Relaxed structures: P42/mnm RuO2(101) on C2/m Ta2Te3(20-1)

3 cells of RuO2(101) on 2 of Ta2Te3(20-1), with [1-1-1] along [010]; the film is strained by +1.0% and −2.0% in the plane and +0.3% along its normal. The learned potential PET-MAD placed the film on the substrate, for up to three pairs of terminations. DFT then relaxed up to 6 Å on each side of the interface, with the rest of the substrate held and the rest of the film rigid, and the same atoms of each slab alone.

The interface (60 O, 30 Ru, 16 Ta and 24 Te atoms), relaxed in r2SCAN+rVV10:
130
Lattice="-7.0381 0 0 -1.7595 -10.2702 0 0 0 40.32" pbc="T T F"
Te -5.278 -3.469 7.255
Te -1.759 -3.469 7.255
Te -7.042 -0.183 8.013
Te -3.523 -0.183 8.013
Te -7.038 -7.047 8.093
Te -3.519 -7.047 8.093
Ta -7.04 -4.421 9.201
Ta -3.521 -4.421 9.201
Ta -5.28 -1.868 9.55
Ta -1.762 -1.868 9.55
Ta -7.046 -9.2 9.921
Ta -3.527 -9.2 9.921
Ta -5.28 -6.638 10.235
Ta -1.762 -6.638 10.235
Te -5.277 -4.027 11.339
Te -1.758 -4.027 11.339
Te -7.043 -0.615 11.456
Te -3.524 -0.615 11.456
Te -7.038 -7.568 12.18
Te -3.519 -7.568 12.18
Te -7.038 -3.085 14.601
Te -3.519 -3.085 14.601
Te -7.049 -10.078 15.262
Te -3.512 -10.046 15.291
Te -5.245 -6.618 15.356
Te -1.755 -6.615 15.39
Ta -5.266 -3.996 16.553
Ta -1.775 -3.987 16.559
Ta -7.06 -1.461 16.828
Ta -3.498 -1.481 16.853
Ta -5.305 -8.781 17.105
Ta -1.739 -8.752 17.174
Ta -6.996 -6.181 17.46
Ta -3.519 -6.191 17.524
Te -3.529 -3.572 18.716
Te -7.032 -3.55 18.658
Te -5.295 -0.182 18.667
Te -1.765 -0.133 18.736
Te -5.316 -7.269 19.362
Te -1.69 -7.062 19.394
O -7.834 -9.242 21.513
O -1.91 -2.384 21.486
O -4.291 -1.034 21.52
O -3.202 -7.928 21.613
O -4.764 -5.715 21.566
O -7.194 -4.458 21.565
Ru -1.468 -7.627 22.169
Ru -4.894 -7.493 22.199
Ru -1.842 -4.073 22.247
Ru -2.573 -0.786 22.19
Ru -5.962 -0.655 22.238
Ru -5.484 -4.188 22.264
O -5.034 -9.307 22.95
O -6.729 -7.136 22.902
O -2.087 -5.87 22.965
O -3.736 -3.714 22.96
O -6.161 -2.429 22.994
O -0.833 -0.33 22.956
O -7.415 -10.229 24.008
O -2.03 -8.081 23.999
O -4.507 -6.836 24.011
O -6.151 -4.649 24.011
O -1.537 -3.371 24.015
O -3.212 -1.229 23.971
Ru -5.67 -9.827 24.731
Ru -2.173 -9.845 24.73
Ru -6.296 -6.428 24.729
Ru -2.76 -6.41 24.734
Ru -3.325 -2.987 24.74
Ru -6.834 -2.975 24.759
O -3.95 -9.447 25.5
O -6.393 -8.17 25.513
O -1.034 -6.019 25.499
O -3.457 -4.742 25.515
O -5.112 -2.591 25.509
O -0.514 -1.317 25.53
O -1.748 -9.102 26.541
O -3.422 -6.957 26.525
O -5.856 -5.684 26.54
O -7.523 -3.531 26.534
O -2.918 -2.249 26.547
O -4.59 -0.11 26.525
Ru -7.057 -8.711 27.298
Ru -3.538 -8.71 27.298
Ru -7.644 -5.287 27.298
Ru -4.124 -5.287 27.298
Ru -4.711 -1.863 27.298
Ru -1.192 -1.864 27.298
O -5.309 -8.302 28.057
O -7.766 -7.046 28.066
O -2.377 -4.878 28.057
O -4.833 -3.623 28.066
O -6.482 -1.455 28.057
O -1.901 -0.199 28.066
O -7.724 -9.245 29.071
O -3.125 -7.973 29.083
O -4.791 -5.821 29.071
O -7.23 -4.55 29.083
O -1.859 -2.398 29.071
O -4.298 -1.127 29.083
Ru -4.892 -7.562 29.863
Ru -1.4 -7.596 29.855
Ru -5.506 -4.173 29.855
Ru -1.959 -4.139 29.863
Ru -6.065 -0.716 29.863
Ru -2.573 -0.749 29.855
O -5.013 -9.335 30.611
O -6.693 -7.191 30.6
O -2.08 -5.912 30.611
O -3.76 -3.768 30.6
O -6.186 -2.489 30.611
O -0.828 -0.344 30.6
O -7.389 -10.242 31.645
O -2.077 -8.155 31.626
O -4.457 -6.819 31.645
O -6.183 -4.731 31.626
O -1.524 -3.396 31.645
O -3.25 -1.308 31.626
Ru -2.257 -9.943 32.373
Ru -5.627 -9.788 32.375
Ru -6.362 -6.52 32.373
Ru -2.694 -6.364 32.375
Ru -3.43 -3.097 32.373
Ru -6.8 -2.941 32.375
O -3.927 -9.592 33.097
O -6.255 -8.208 33.117
O -8.033 -6.169 33.097
O -3.323 -4.785 33.117
O -5.1 -2.746 33.097
O -0.39 -1.361 33.117

The strained slab of P42/mnm RuO2(101) alone (60 O and 30 Ru atoms), relaxed in r2SCAN+rVV10:
90
Lattice="-7.0381 0 0 -1.7595 -10.2702 0 0 0 25.6" pbc="T T F"
O -7.814 -9.222 6.992
O -3.112 -7.832 7.019
O -4.881 -5.798 6.992
O -7.217 -4.409 7.019
O -1.949 -2.375 6.992
O -4.285 -0.985 7.019
Ru -1.414 -7.65 7.725
Ru -4.788 -7.492 7.737
Ru -5.519 -4.227 7.725
Ru -1.856 -4.069 7.737
Ru -2.587 -0.803 7.725
Ru -5.961 -0.645 7.737
O -4.962 -9.28 8.486
O -6.692 -7.189 8.451
O -2.029 -5.856 8.486
O -3.759 -3.766 8.451
O -6.135 -2.433 8.486
O -0.827 -0.343 8.451
O -7.412 -10.205 9.501
O -2.063 -8.078 9.485
O -4.479 -6.782 9.501
O -6.168 -4.655 9.485
O -1.547 -3.358 9.501
O -3.236 -1.231 9.485
Ru -5.664 -9.823 10.245
Ru -2.164 -9.846 10.235
Ru -6.27 -6.423 10.235
Ru -2.731 -6.399 10.245
Ru -6.837 -2.976 10.245
Ru -3.337 -2.999 10.235
O -3.943 -9.454 11.015
O -6.369 -8.165 11.03
O -8.048 -6.03 11.015
O -3.436 -4.741 11.03
O -5.116 -2.607 11.015
O -0.504 -1.318 11.03
O -1.737 -9.095 12.045
O -3.415 -6.958 12.03
O -5.843 -5.671 12.045
O -7.521 -3.534 12.03
O -2.91 -2.248 12.045
O -4.588 -0.111 12.03
Ru -7.046 -8.711 12.804
Ru -3.528 -8.711 12.804
Ru -7.633 -5.287 12.804
Ru -4.114 -5.288 12.804
Ru -4.701 -1.864 12.804
Ru -1.181 -1.865 12.804
O -5.299 -8.302 13.563
O -7.755 -7.047 13.572
O -2.366 -4.879 13.563
O -4.823 -3.623 13.572
O -6.472 -1.456 13.563
O -1.89 -0.2 13.572
O -7.713 -9.245 14.577
O -3.114 -7.974 14.588
O -4.781 -5.822 14.577
O -7.22 -4.551 14.588
O -1.848 -2.399 14.577
O -4.287 -1.127 14.588
Ru -4.881 -7.563 15.369
Ru -1.39 -7.597 15.361
Ru -5.495 -4.173 15.361
Ru -1.948 -4.14 15.369
Ru -2.563 -0.75 15.361
Ru -6.054 -0.716 15.369
O -5.002 -9.336 16.117
O -6.682 -7.192 16.106
O -2.069 -5.913 16.117
O -3.75 -3.768 16.106
O -6.175 -2.489 16.117
O -0.817 -0.345 16.106
O -2.067 -8.155 17.132
O -6.172 -4.732 17.132
O -3.24 -1.308 17.132
O -7.378 -10.243 17.151
O -4.446 -6.82 17.151
O -1.513 -3.396 17.151
Ru -2.246 -9.944 17.879
Ru -5.616 -9.788 17.881
Ru -6.352 -6.521 17.879
Ru -2.684 -6.365 17.881
Ru -3.419 -3.097 17.879
Ru -6.789 -2.942 17.881
O -3.916 -9.593 18.603
O -6.245 -8.209 18.623
O -8.022 -6.17 18.603
O -3.312 -4.785 18.623
O -5.089 -2.746 18.603
O -0.379 -1.362 18.623
